Relaxed structures from a DFT study of these cases:
- a Si vacancy near the interface of nitrided SiO2 on 4H-SiC(11-20)
- a Si vacancy with added 4 H near the interface of nitrided SiO2 on 4H-SiC(11-20)

They can include metastable forms and reference structures, such as a clean host or a free molecule. Learned potentials proposed many of the starting structures, and made any amorphous part.

A periodic cell (C68H5N12O60Si107, net moment 1 μB), relaxed in HSE06:
252
Lattice="10.6618 0 0 0 10.0772 0 0.2082 1.0451 27.3764" pbc="T T T"
Si 2.633 0.17 0.612
C 2.723 2.131 0.578
Si 8.012 0.405 0.736
Si 0.95 2.883 0.652
Si 9.953 5.388 0.691
Si 6.199 7.816 0.725
C 6.302 9.69 0.714
Si 6.262 2.853 0.798
Si 4.59 5.284 0.795
Si 0.939 7.843 0.784
N 7.846 2.151 0.924
N 0.874 4.644 0.866
N 6.21 4.603 0.913
N 4.63 7.034 0.924
N 10.016 7.136 0.913
N 1.007 9.604 0.866
C 0.039 2.128 2.14
C 8.934 4.668 2.129
C 3.619 9.658 2.136
Si 0.075 0.239 2.18
Si 5.375 0.263 2.21
Si 3.58 2.743 2.212
Si 8.909 2.777 2.183
C 3.581 4.641 2.231
Si 1.818 5.273 2.213
Si 7.164 5.284 2.208
C 1.879 7.153 2.229
C 7.209 7.171 2.161
Si 3.649 7.751 2.218
Si 8.983 7.798 2.189
C 8.963 9.701 2.161
C 5.343 2.145 2.256
Si 2.718 0.218 3.715
Si 8.069 0.249 3.735
C 2.69 2.117 3.732
Si 0.916 2.751 3.726
Si 9.822 5.283 3.727
Si 6.3 7.798 3.737
C 0.939 9.686 3.745
C 6.287 9.691 3.733
C 8.062 2.151 3.753
Si 6.271 2.767 3.768
C 0.933 4.644 3.754
C 6.284 4.66 3.766
Si 4.495 5.274 3.768
C 4.52 7.175 3.773
C 9.834 7.183 3.753
Si 0.959 7.793 3.758
Si 0.06 0.239 5.284
Si 5.392 0.24 5.272
C 0.048 2.134 5.276
C 5.378 2.135 5.289
Si 3.599 2.75 5.276
Si 8.938 2.764 5.288
C 3.602 4.64 5.292
C 8.94 4.654 5.272
Si 1.827 5.273 5.286
Si 7.166 5.284 5.293
C 1.844 7.169 5.289
C 7.178 7.177 5.277
Si 3.621 7.797 5.292
Si 8.951 7.8 5.283
C 3.614 9.685 5.265
C 8.946 9.687 5.274
C 2.717 2.133 6.819
C 8.037 2.131 6.809
Si 0.943 2.756 6.811
Si 6.269 2.763 6.82
C 0.941 4.648 6.825
C 6.272 4.653 6.825
Si 4.497 5.276 6.823
Si 9.83 5.283 6.813
C 4.506 7.172 6.827
C 9.837 7.178 6.822
Si 0.953 7.796 6.818
Si 6.28 7.798 6.81
C 0.95 9.68 6.822
C 6.275 9.685 6.809
Si 2.724 10.316 6.813
Si 8.045 10.331 6.799
C 5.381 2.138 8.35
C 10.724 2.119 8.338
C 8.91 4.615 8.306
C 7.178 7.179 8.343
Si 8.931 7.858 8.318
C 8.935 9.726 8.337
Si 5.39 10.32 8.344
Si 8.933 2.716 8.358
Si 3.607 2.761 8.36
C 3.608 4.65 8.357
Si 1.834 5.28 8.355
Si 7.163 5.285 8.355
C 1.842 7.177 8.352
Si 3.621 7.798 8.36
C 3.615 9.687 8.353
Si 0.066 10.32 8.358
C 2.735 2.128 9.907
C 8.023 2.12 9.906
Si 0.941 2.711 9.897
Si 6.262 2.761 9.885
C 0.994 4.611 9.891
Si 9.818 4.593 9.901
C 6.276 4.653 9.892
Si 4.5 5.281 9.89
H 9.856 6.358 9.864
C 4.514 7.176 9.897
C 9.848 7.438 9.876
Si 6.288 7.799 9.877
Si 0.998 7.856 9.882
C 0.972 9.724 9.917
C 6.277 9.683 9.875
Si 2.747 10.327 9.902
Si 8.046 10.32 9.894
C 5.384 2.148 11.418
C 10.714 2.112 11.448
C 3.622 4.659 11.428
Si 1.838 5.269 11.42
Si 7.148 5.286 11.432
C 1.853 7.179 11.399
C 7.187 7.183 11.403
Si 3.638 7.797 11.442
Si 8.952 7.854 11.443
C 3.619 9.693 11.449
Si 5.404 10.323 11.408
Si 8.914 2.699 11.467
Si 3.596 2.766 11.451
C 8.892 4.6 11.491
C 8.934 9.726 11.451
Si 10.727 10.309 11.48
Si 9.845 5.284 12.948
C 9.893 7.171 12.936
C 6.295 9.688 12.947
C 2.667 2.143 13.028
Si 0.892 2.716 13.002
Si 6.25 2.77 12.974
C 0.93 4.625 12.959
C 6.264 4.661 13.008
Si 4.482 5.287 12.986
C 4.559 7.169 13.005
Si 1.002 7.787 12.957
Si 6.323 7.794 12.963
Si 2.71 10.336 12.992
Si 8.066 10.305 13.022
C 8.01 2.114 13.057
C 0.956 9.671 13.074
N 5.218 2.139 14.243
N 2.02 7.101 14.215
N 10.574 2.002 14.312
N 3.488 4.623 14.294
N 7.333 7.136 14.254
N 9.018 9.572 14.34
Si 1.883 5.37 14.39
Si 7.247 5.381 14.45
Si 8.943 7.813 14.418
Si 5.346 10.456 14.36
Si 8.995 2.767 14.531
Si 3.642 2.873 14.456
C 9.003 4.671 14.536
Si 3.59 7.821 14.464
C 3.651 9.686 14.468
Si 10.602 10.329 14.558
H 3.14 10.041 15.371
O 6.341 10.12 15.577
O 0.921 5.159 15.707
O 9.652 7.112 15.725
H 8.43 2.283 15.808
O 6.466 4.944 15.795
Si 9.986 5.505 15.9
O 4.168 7.325 15.897
O 3.147 2.529 15.985
O 0.442 9.912 16.08
O 4.156 4.683 17.107
Si 5.735 5.055 17.211
Si 6.38 10.018 17.159
Si 3.336 3.326 17.401
O 9.552 5.076 17.398
Si 4.624 7.597 17.419
O 5.12 9.121 17.61
O 7.75 9.335 17.6
Si 0.53 9.979 17.714
O 6.401 1.413 17.767
O 5.827 6.568 17.752
O 0.411 1.448 18.13
O 1.907 3.58 18.077
O 6.405 4.003 18.229
O 1.94 9.421 18.273
O 4.221 2.513 18.494
O 3.418 7.334 18.457
O 10.063 9.168 18.558
Si 5.827 2.574 18.7
Si 0.948 2.673 19.012
Si 9.876 5.032 18.977
Si 8.515 9.294 19.012
O 0.438 6.041 19.322
Si 2.739 8.5 19.342
O 10.316 3.544 19.421
O 7.896 8.034 19.805
O 8.619 5.504 19.892
O 8.255 10.599 19.944
O 3.938 9.301 20.063
O 6.303 2.344 20.208
O 1.8 2.187 20.291
O 1.788 7.897 20.505
Si 0.66 6.78 20.748
Si 8.435 6.867 20.766
Si 7.197 1.222 20.956
O 9.902 7.395 21.234
O 6.133 10.169 21.447
Si 4.554 9.785 21.469
O 3.731 1.04 21.824
Si 2.346 1.845 21.755
O 1.031 5.707 21.906
O 7.466 6.624 22.025
O 8.042 1.981 22.112
O 1.175 0.984 22.481
O 4.311 8.6 22.539
O 2.664 3.166 22.639
O 9.676 4.122 22.662
O 6.999 4.231 22.947
Si 8.317 3.285 23.041
Si 0.179 5.157 23.173
Si 6.842 5.809 23.291
O 5.308 6.323 23.552
Si 4.939 7.896 23.843
O 10.188 6.368 23.99
O 6.391 8.539 24.071
Si 1.02 10.854 24.076
Si 2.323 3.396 24.202
O 1.208 4.543 24.245
O 10.134 10.736 24.445
O 1.899 9.597 24.536
O 8.568 2.785 24.566
O 7.696 5.997 24.663
O 1.652 2.065 24.823
O 7.561 10.523 25.026
O 3.6 3.751 25.107
Si 9.101 6.666 25.124
O 3.999 8.237 25.13
O 8.885 8.263 25.06
Si 8.888 1.339 25.199
Si 7.431 8.936 25.21
Si 2.844 9.181 25.776
Si 4.044 3.996 26.637
O 9.538 6.133 26.588
O 6.907 8.406 26.635
O 3.387 10.494 26.625
O 9.16 1.333 26.784
O 5.593 3.476 26.847
H 0.42 3.621 26.791
O 1.888 8.376 26.804
O 4.115 5.62 26.864
H 5.971 11.08 27.2

A periodic cell (C68H5N12O60Si107, charge -1), relaxed in HSE06:
252
Lattice="10.6618 0 0 0 10.0772 0 0.2082 1.0451 27.3764" pbc="T T T"
Si 2.633 0.169 0.62
C 2.721 2.131 0.581
Si 8.01 0.404 0.746
Si 0.948 2.883 0.661
Si 9.953 5.388 0.7
Si 6.197 7.815 0.733
C 6.301 9.689 0.716
Si 6.261 2.852 0.805
Si 4.589 5.283 0.804
Si 0.939 7.841 0.792
N 7.846 2.151 0.924
N 0.875 4.644 0.868
N 6.21 4.603 0.914
N 4.627 7.034 0.923
N 10.014 7.135 0.908
N 1.005 9.604 0.859
C 0.038 2.127 2.143
C 8.933 4.666 2.131
C 3.619 9.657 2.136
Si 0.077 0.236 2.183
Si 5.375 0.261 2.217
Si 3.58 2.743 2.222
Si 8.909 2.775 2.191
C 3.58 4.64 2.235
Si 1.817 5.274 2.223
Si 7.163 5.282 2.215
C 1.877 7.153 2.231
C 7.208 7.169 2.161
Si 3.647 7.75 2.226
Si 8.984 7.796 2.194
C 8.963 9.699 2.162
C 5.342 2.143 2.259
Si 2.717 0.216 3.723
Si 8.07 0.244 3.745
C 2.69 2.116 3.737
Si 0.916 2.754 3.736
Si 9.822 5.282 3.737
C 9.832 7.183 3.749
Si 6.296 7.796 3.745
C 0.937 9.685 3.737
C 6.288 9.688 3.733
C 8.06 2.146 3.754
Si 6.271 2.765 3.775
C 0.935 4.646 3.757
C 6.283 4.659 3.766
Si 4.493 5.275 3.777
C 4.517 7.174 3.775
Si 0.961 7.791 3.778
Si 0.065 0.245 5.281
Si 5.393 0.235 5.277
C 0.045 2.136 5.274
C 5.38 2.133 5.292
Si 3.599 2.753 5.286
Si 8.937 2.758 5.292
C 3.604 4.642 5.296
C 8.936 4.64 5.269
Si 1.824 5.284 5.301
Si 7.167 5.282 5.298
C 1.835 7.175 5.308
C 7.175 7.175 5.274
Si 3.61 7.793 5.304
Si 8.949 7.792 5.288
C 3.621 9.684 5.262
C 8.947 9.686 5.28
C 2.723 2.135 6.823
C 8.046 2.139 6.823
Si 0.936 2.743 6.829
Si 6.274 2.762 6.827
C 0.942 4.634 6.825
C 6.277 4.649 6.828
Si 4.501 5.277 6.83
Si 9.83 5.27 6.814
C 9.819 7.14 6.787
C 4.516 7.172 6.827
Si 6.293 7.795 6.822
C 0.974 9.717 6.783
C 6.273 9.685 6.808
Si 2.728 10.321 6.808
Si 8.046 10.324 6.821
Si 0.918 7.824 6.886
C 7.194 7.178 8.344
Si 5.389 10.314 8.348
C 5.387 2.131 8.353
C 10.714 2.103 8.356
Si 8.95 2.743 8.365
Si 3.613 2.755 8.363
C 3.617 4.636 8.36
C 8.941 4.634 8.355
Si 1.841 5.267 8.357
Si 7.176 5.291 8.358
C 1.887 7.137 8.351
Si 3.625 7.79 8.363
Si 9.017 7.821 8.354
H 0.069 8.449 8.362
C 3.611 9.686 8.356
C 8.899 9.715 8.355
Si 10.722 10.228 8.369
Si 0.923 7.82 9.82
C 2.719 2.136 9.906
C 8.042 2.137 9.91
Si 0.929 2.739 9.886
Si 6.271 2.763 9.884
C 0.94 4.63 9.889
C 6.277 4.651 9.892
Si 4.505 5.282 9.888
Si 9.823 5.262 9.897
C 9.823 7.132 9.918
C 4.524 7.176 9.9
Si 6.301 7.796 9.87
C 6.276 9.686 9.881
Si 2.729 10.32 9.909
Si 8.049 10.322 9.892
C 0.974 9.713 9.962
C 5.382 2.146 11.414
C 10.7 2.13 11.435
Si 3.594 2.767 11.442
C 8.921 4.628 11.444
C 3.62 4.658 11.424
Si 1.832 5.278 11.406
Si 7.154 5.284 11.425
C 1.845 7.179 11.385
C 7.179 7.179 11.41
Si 3.623 7.795 11.43
Si 8.966 7.79 11.417
C 8.944 9.688 11.433
Si 5.4 10.319 11.404
Si 8.919 2.742 11.455
C 3.621 9.694 11.452
Si 10.724 10.313 11.473
Si 9.846 5.282 12.938
C 9.894 7.168 12.949
Si 1.002 7.786 12.938
C 6.299 9.69 12.945
C 2.664 2.143 13.024
C 8.017 2.121 13.033
Si 0.888 2.722 12.99
Si 6.25 2.768 12.963
C 0.931 4.625 12.958
C 6.265 4.659 13.005
Si 4.48 5.29 12.977
C 4.556 7.171 13.004
Si 6.321 7.795 12.956
Si 2.707 10.335 12.986
Si 8.076 10.294 12.994
C 0.953 9.676 13.077
N 5.22 2.142 14.24
N 2.016 7.105 14.216
N 10.575 2.004 14.31
N 3.489 4.625 14.294
N 7.329 7.137 14.257
N 9.013 9.576 14.339
Si 5.346 10.457 14.35
Si 3.64 2.875 14.443
Si 1.881 5.374 14.38
Si 7.246 5.383 14.441
Si 8.942 7.814 14.412
Si 8.994 2.764 14.515
C 9 4.668 14.53
Si 3.586 7.822 14.454
C 3.651 9.687 14.465
Si 10.599 10.33 14.548
H 3.142 10.043 15.368
O 6.331 10.127 15.581
O 0.919 5.164 15.705
O 9.638 7.112 15.733
H 8.424 2.277 15.79
O 6.468 4.946 15.795
Si 9.983 5.506 15.887
O 4.16 7.333 15.899
O 3.149 2.531 15.981
O 0.432 9.92 16.084
O 4.155 4.688 17.112
Si 5.735 5.06 17.204
Si 6.375 10.02 17.156
Si 3.336 3.328 17.39
O 9.557 5.073 17.393
Si 4.622 7.6 17.414
O 5.12 9.122 17.621
O 7.746 9.338 17.601
Si 0.524 9.983 17.709
O 6.403 1.412 17.778
O 5.823 6.571 17.754
O 0.41 1.448 18.145
O 1.909 3.581 18.077
O 6.401 4.008 18.229
O 1.934 9.422 18.274
O 4.219 2.516 18.49
O 3.421 7.339 18.464
O 10.06 9.173 18.565
Si 5.823 2.579 18.697
Si 0.951 2.678 19.014
Si 9.879 5.037 18.968
Si 8.512 9.299 19.01
O 0.44 6.047 19.32
Si 2.736 8.505 19.34
O 10.322 3.552 19.427
O 7.893 8.04 19.809
O 8.623 5.509 19.887
O 8.25 10.604 19.945
O 3.928 9.315 20.067
O 6.297 2.353 20.209
O 1.803 2.197 20.297
O 1.788 7.9 20.508
Si 0.659 6.784 20.746
Si 8.435 6.87 20.763
Si 7.191 1.23 20.953
O 9.901 7.4 21.233
O 6.128 10.177 21.446
Si 4.55 9.791 21.471
O 3.73 1.046 21.835
Si 2.345 1.853 21.762
O 1.028 5.711 21.906
O 7.467 6.624 22.022
O 8.039 1.988 22.11
O 1.173 0.991 22.485
O 4.312 8.601 22.536
O 2.664 3.172 22.646
O 9.674 4.126 22.663
O 6.997 4.235 22.947
Si 8.315 3.289 23.043
Si 0.177 5.162 23.175
Si 6.842 5.814 23.292
O 5.307 6.327 23.549
Si 4.937 7.901 23.845
O 10.183 6.374 23.988
O 6.391 8.541 24.069
Si 1.018 10.859 24.081
Si 2.322 3.402 24.211
O 1.207 4.55 24.245
O 10.13 10.742 24.444
O 1.899 9.603 24.537
O 8.565 2.787 24.565
O 7.697 6 24.662
O 1.646 2.073 24.825
O 7.558 10.525 25.015
O 3.598 3.756 25.113
Si 9.101 6.67 25.131
O 3.994 8.241 25.125
O 8.881 8.266 25.058
Si 8.884 1.341 25.203
Si 7.427 8.94 25.215
Si 2.841 9.185 25.783
Si 4.042 3.997 26.649
O 9.541 6.134 26.588
O 6.901 8.411 26.634
O 3.387 10.499 26.622
O 9.153 1.331 26.785
O 5.593 3.477 26.848
H 0.424 3.623 26.795
O 1.885 8.377 26.802
O 4.115 5.622 26.866
H 5.968 11.08 27.205

A periodic cell (C68H5N12O60Si107, charge -1), relaxed in HSE06:
252
Lattice="10.6618 0 0 0 10.0772 0 0.2082 1.0451 27.3764" pbc="T T T"
Si 2.632 0.168 0.622
C 2.722 2.129 0.581
Si 8.011 0.404 0.749
Si 0.947 2.88 0.659
Si 9.951 5.385 0.703
Si 6.198 7.814 0.735
C 6.301 9.688 0.719
Si 6.262 2.851 0.808
Si 4.592 5.28 0.803
Si 0.937 7.84 0.79
N 7.847 2.15 0.928
N 0.875 4.641 0.859
N 6.212 4.601 0.916
N 4.628 7.033 0.922
N 10.013 7.134 0.911
N 1.005 9.602 0.866
C 0.037 2.124 2.143
C 8.935 4.666 2.135
C 3.618 9.654 2.139
Si 0.075 0.235 2.188
Si 5.374 0.26 2.219
Si 3.58 2.742 2.222
Si 8.908 2.777 2.195
C 3.581 4.638 2.233
Si 1.815 5.268 2.215
Si 7.167 5.279 2.218
C 1.878 7.149 2.227
C 7.208 7.167 2.163
Si 3.648 7.746 2.224
Si 8.983 7.794 2.197
C 8.962 9.698 2.166
C 5.343 2.142 2.261
Si 2.716 0.214 3.724
Si 8.068 0.252 3.746
C 2.689 2.112 3.736
Si 0.913 2.749 3.735
C 0.933 4.641 3.744
Si 6.299 7.794 3.746
C 0.938 9.68 3.747
C 6.286 9.688 3.737
C 8.062 2.153 3.761
Si 6.273 2.767 3.778
C 6.289 4.659 3.77
Si 4.501 5.27 3.776
Si 9.818 5.277 3.756
C 4.519 7.171 3.773
C 9.832 7.181 3.754
Si 0.957 7.786 3.766
Si 0.055 0.235 5.288
Si 5.392 0.235 5.281
C 0.043 2.121 5.274
C 5.378 2.129 5.292
Si 3.598 2.748 5.285
Si 8.94 2.777 5.304
C 3.608 4.636 5.287
C 8.951 4.66 5.303
Si 1.831 5.256 5.281
Si 7.179 5.278 5.308
C 1.843 7.16 5.289
C 7.174 7.174 5.278
Si 3.618 7.788 5.299
Si 8.945 7.801 5.286
C 3.614 9.679 5.268
C 8.94 9.688 5.275
C 2.72 2.12 6.822
C 8.04 2.126 6.824
Si 0.945 2.741 6.809
Si 6.268 2.762 6.827
C 0.97 4.594 6.774
C 6.258 4.648 6.824
Si 4.479 5.27 6.838
C 4.505 7.169 6.828
C 9.827 7.198 6.805
Si 0.949 7.797 6.826
Si 6.279 7.791 6.816
C 0.948 9.687 6.825
C 6.276 9.681 6.814
Si 2.725 10.312 6.819
Si 8.051 10.317 6.817
Si 9.886 5.302 6.917
C 7.169 7.166 8.345
Si 5.387 10.323 8.348
C 5.376 2.138 8.354
C 10.711 2.128 8.356
Si 8.923 2.744 8.366
Si 3.597 2.773 8.363
C 8.878 4.599 8.355
C 3.575 4.656 8.361
Si 1.723 5.296 8.357
Si 7.149 5.266 8.358
H 10.716 5.885 8.355
C 1.859 7.193 8.351
Si 3.621 7.798 8.363
Si 8.947 7.799 8.353
C 3.617 9.687 8.357
C 8.94 9.689 8.356
Si 10.718 10.315 8.37
Si 9.88 5.298 9.794
C 2.717 2.122 9.908
C 8.036 2.125 9.91
Si 0.938 2.738 9.906
Si 6.264 2.764 9.884
C 0.967 4.593 9.94
C 6.258 4.649 9.897
Si 4.483 5.274 9.882
C 4.513 7.174 9.901
C 9.832 7.194 9.898
Si 0.956 7.795 9.882
Si 6.287 7.793 9.876
C 0.95 9.685 9.921
C 6.278 9.683 9.875
Si 2.727 10.312 9.9
Si 8.053 10.316 9.896
C 5.38 2.143 11.415
C 10.699 2.116 11.437
Si 3.593 2.762 11.444
Si 8.922 2.761 11.443
C 8.936 4.648 11.412
C 3.624 4.653 11.434
Si 1.839 5.251 11.428
Si 7.167 5.28 11.416
C 1.854 7.165 11.407
C 7.178 7.18 11.406
Si 3.631 7.791 11.437
Si 8.962 7.801 11.418
C 3.613 9.689 11.447
C 8.938 9.691 11.439
Si 5.399 10.32 11.402
Si 10.714 10.305 11.468
Si 9.842 5.279 12.921
C 9.894 7.168 12.944
C 6.297 9.69 12.943
C 2.663 2.14 13.027
C 8.019 2.128 13.028
Si 0.886 2.718 12.993
Si 6.252 2.771 12.961
C 0.93 4.62 12.974
C 6.27 4.659 13.003
Si 4.487 5.285 12.98
C 4.558 7.168 13.007
Si 0.999 7.782 12.953
Si 6.323 7.793 12.955
Si 2.706 10.334 12.986
Si 8.074 10.302 12.995
C 0.952 9.672 13.07
N 5.221 2.141 14.239
N 2.017 7.103 14.223
N 10.573 2.001 14.31
N 3.492 4.624 14.298
N 7.329 7.137 14.255
N 9.011 9.577 14.335
Si 5.345 10.457 14.348
Si 3.642 2.874 14.445
Si 1.881 5.369 14.39
Si 7.249 5.38 14.438
Si 8.941 7.813 14.409
Si 8.993 2.768 14.512
C 9.003 4.67 14.526
Si 3.588 7.82 14.457
C 3.65 9.685 14.463
Si 10.596 10.33 14.545
H 3.14 10.043 15.366
O 6.33 10.123 15.579
O 0.922 5.166 15.717
O 9.641 7.114 15.729
H 8.42 2.28 15.786
O 6.47 4.948 15.793
Si 9.983 5.507 15.885
O 4.165 7.332 15.901
O 3.151 2.528 15.983
O 0.434 9.916 16.079
O 4.158 4.687 17.112
Si 5.738 5.059 17.203
Si 6.376 10.019 17.154
Si 3.338 3.327 17.391
O 9.551 5.078 17.392
Si 4.625 7.599 17.416
O 5.123 9.121 17.623
O 7.748 9.338 17.599
Si 0.526 9.981 17.705
O 6.404 1.411 17.775
O 5.826 6.569 17.756
O 0.413 1.447 18.138
O 1.912 3.58 18.078
O 6.405 4.007 18.226
O 1.935 9.42 18.272
O 4.221 2.515 18.492
O 3.422 7.337 18.463
O 10.062 9.173 18.562
Si 5.826 2.578 18.695
Si 0.951 2.677 19.01
Si 9.876 5.036 18.965
Si 8.513 9.298 19.009
O 0.438 6.044 19.32
Si 2.736 8.502 19.339
O 10.32 3.55 19.419
O 7.895 8.038 19.806
O 8.623 5.507 19.888
O 8.252 10.601 19.945
O 3.928 9.311 20.066
O 6.301 2.352 20.207
O 1.799 2.196 20.297
O 1.788 7.898 20.506
Si 0.659 6.781 20.745
Si 8.435 6.869 20.762
Si 7.193 1.228 20.953
O 9.901 7.398 21.232
O 6.128 10.176 21.445
Si 4.55 9.791 21.47
O 3.728 1.046 21.83
Si 2.343 1.852 21.761
O 1.027 5.71 21.906
O 7.466 6.624 22.021
O 8.039 1.987 22.11
O 1.172 0.991 22.485
O 4.312 8.603 22.537
O 2.665 3.171 22.645
O 9.676 4.124 22.664
O 6.998 4.235 22.946
Si 8.315 3.288 23.043
Si 0.177 5.161 23.176
Si 6.842 5.814 23.291
O 5.307 6.327 23.548
Si 4.938 7.901 23.846
O 10.183 6.371 23.99
O 6.39 8.541 24.071
Si 1.018 10.859 24.081
Si 2.324 3.401 24.211
O 1.209 4.55 24.245
O 10.131 10.742 24.446
O 1.9 9.603 24.536
O 8.565 2.786 24.566
O 7.696 6 24.662
O 1.647 2.072 24.825
O 7.559 10.525 25.017
O 3.6 3.754 25.112
Si 9.1 6.669 25.132
O 3.994 8.24 25.126
O 8.882 8.265 25.058
Si 8.884 1.341 25.206
Si 7.428 8.939 25.216
Si 2.841 9.184 25.783
Si 4.044 3.994 26.649
O 9.537 6.134 26.59
O 6.904 8.41 26.636
O 3.385 10.497 26.625
O 9.153 1.331 26.787
H 0.423 3.614 26.794
O 1.881 8.378 26.8
O 5.594 3.475 26.85
O 4.118 5.62 26.865
H 5.969 11.08 27.208
